Relaxed surfaces of ZrTaN3 (Ibca)

Miller indices refer to the conventional cell with roughly a = 9.9 Å, b = 9.9 Å, c = 10.0 Å. A slab's termination, or an adsorbate's site, needn't be the most stable one. Unless it was free, the lattice is the bulk crystal's, which may come from another functional.

A (111) slab (96 N, 32 Ta and 32 Zr atoms), relaxed in r2SCAN:
160
Lattice="14.0362 0 0 7.0059 12.2002 0 0 0 25.7409" pbc="T T F"
N 19.378 11.044 7.5
N 13.974 2.042 7.591
N 8.745 11.107 7.564
N 10.453 1.905 7.808
N 7.243 8.272 7.842
N 7.184 2.211 8.03
N 3.397 2.305 7.968
N 5.232 4.829 7.985
N 15.94 4.77 8.049
N 8.639 5.049 7.98
N 10.232 8.162 8.05
N 15.851 11.251 7.979
Zr 7.025 12.163 8.214
Ta 5.259 2.895 8.449
Ta 8.997 3.152 8.449
Zr 6.853 6.21 8.367
Zr 3.173 0.213 8.474
Ta 12.262 2.575 8.53
N 15.919 7.55 8.463
Ta 5.674 9.404 8.527
Zr 17.718 11.956 8.52
Zr 7.146 0.088 8.614
Ta 15.5 2.977 8.639
Zr 3.479 6.027 8.557
Ta 8.802 9.395 8.579
Zr 10.409 6.139 8.673
Zr 14.308 5.986 8.831
Ta 15.799 9.426 8.911
N 13.658 9.988 8.925
N 12.44 6.912 8.982
Ta 11.968 8.967 9.008
N 10.907 4.066 9.239
N 5.151 0.696 9.299
N 13.634 3.973 9.322
N 5.112 7.428 9.278
N 17.775 9.84 9.341
N 10.674 10.474 9.359
N 1.602 0.861 9.602
N 12.404 1.008 9.62
N 6.928 10.353 9.579
N 8.626 2.956 10.421
N 5.341 3.183 10.389
N 7.137 6.002 10.446
N 17.349 5.864 10.647
N 7.408 0.104 10.663
N 1.882 3.277 10.705
N 10.157 0.006 10.826
N 10.299 6.388 10.751
N 8.899 8.79 10.781
N 14.32 6.246 10.9
N 15.587 9.179 10.9
N 12.143 8.811 10.965
Ta 5.478 1.14 11.183
Zr 10.317 4.178 11.232
Ta 5.263 6.9 11.152
Ta 12.284 6.749 11.274
Zr 13.748 10.334 11.275
Zr 14.053 3.999 11.367
Ta 16.092 7.255 11.42
Zr 10.424 10.185 11.413
Zr 17.574 10.207 11.428
Ta 1.719 1.282 11.544
Zr 7.038 4.041 11.462
Ta 12.017 0.818 11.625
Ta 8.841 1.266 11.639
Zr 3.678 3.878 11.569
Ta 8.45 7.036 11.637
Zr 7.244 10.05 11.64
N 13.814 1.884 11.861
N 19.424 11.072 11.949
N 8.819 11.467 11.926
N 3.702 1.73 12.057
N 10.659 2.26 12.132
N 12.162 4.844 12.129
N 17.894 8.108 12.068
N 12.133 11.518 12.134
N 6.639 8.012 12.154
N 6.893 2.107 12.404
N 5.362 5.17 12.444
N 8.656 4.96 12.531
N 12.386 7.24 13.21
N 15.68 7.03 13.297
N 14.149 10.093 13.337
N 8.909 0.682 13.607
N 14.403 4.188 13.587
N 8.881 7.357 13.612
N 10.383 9.94 13.609
N 3.148 4.092 13.673
N 17.34 10.471 13.684
N 12.223 0.734 13.815
N 1.618 1.129 13.792
N 7.228 10.317 13.88
Zr 13.798 2.15 14.101
Ta 12.592 5.164 14.104
Ta 12.201 10.934 14.102
Ta 9.025 11.382 14.116
Zr 17.365 8.322 14.172
Ta 19.323 10.918 14.197
Zr 3.468 1.993 14.313
Zr 10.618 2.015 14.328
Ta 4.95 4.946 14.32
Zr 14.004 8.159 14.278
Zr 6.989 8.201 14.374
Zr 7.294 1.866 14.466
Ta 8.758 5.451 14.466
Zr 10.725 8.022 14.509
Ta 15.779 5.3 14.589
Ta 15.564 11.06 14.558
N 5.456 3.021 14.841
N 8.9 3.389 14.776
N 6.723 5.954 14.84
N 10.885 12.194 14.915
N 12.143 3.41 14.96
N 10.743 5.813 14.989
N 5.124 8.924 15.036
N 3.693 6.336 15.094
N 13.634 12.096 15.078
N 13.905 6.198 15.295
N 12.416 9.245 15.32
N 15.701 9.017 15.352
N 8.638 11.192 16.121
N 19.44 11.339 16.139
N 14.114 1.847 16.162
N 10.368 1.726 16.382
N 3.267 2.361 16.4
N 7.409 8.227 16.418
N 15.891 11.505 16.442
N 15.93 4.772 16.463
N 10.135 8.134 16.501
Ta 9.074 3.233 16.733
N 7.384 2.212 16.816
Ta 5.243 2.774 16.83
N 8.602 5.288 16.759
Zr 6.734 6.214 16.91
Zr 10.633 6.061 17.068
Ta 5.542 9.223 17.102
Zr 13.896 12.112 17.126
Zr 3.324 0.245 17.221
Ta 12.24 2.805 17.162
Ta 15.368 2.796 17.214
Zr 17.563 6.173 17.184
Ta 8.78 9.625 17.211
N 5.123 4.651 17.278
Ta 12.045 9.048 17.292
Ta 15.783 9.305 17.292
Zr 17.869 11.987 17.267
Zr 14.189 5.99 17.374
Zr 14.017 0.037 17.527
N 10.81 4.038 17.691
N 5.102 7.43 17.692
N 13.858 9.989 17.711
N 5.191 0.949 17.762
N 12.403 7.151 17.76
N 15.81 7.371 17.756
N 17.645 9.895 17.773
N 13.799 3.928 17.899
N 10.589 10.295 17.933
N 7.068 10.159 18.15
N 12.297 1.094 18.176
N 1.664 1.156 18.241
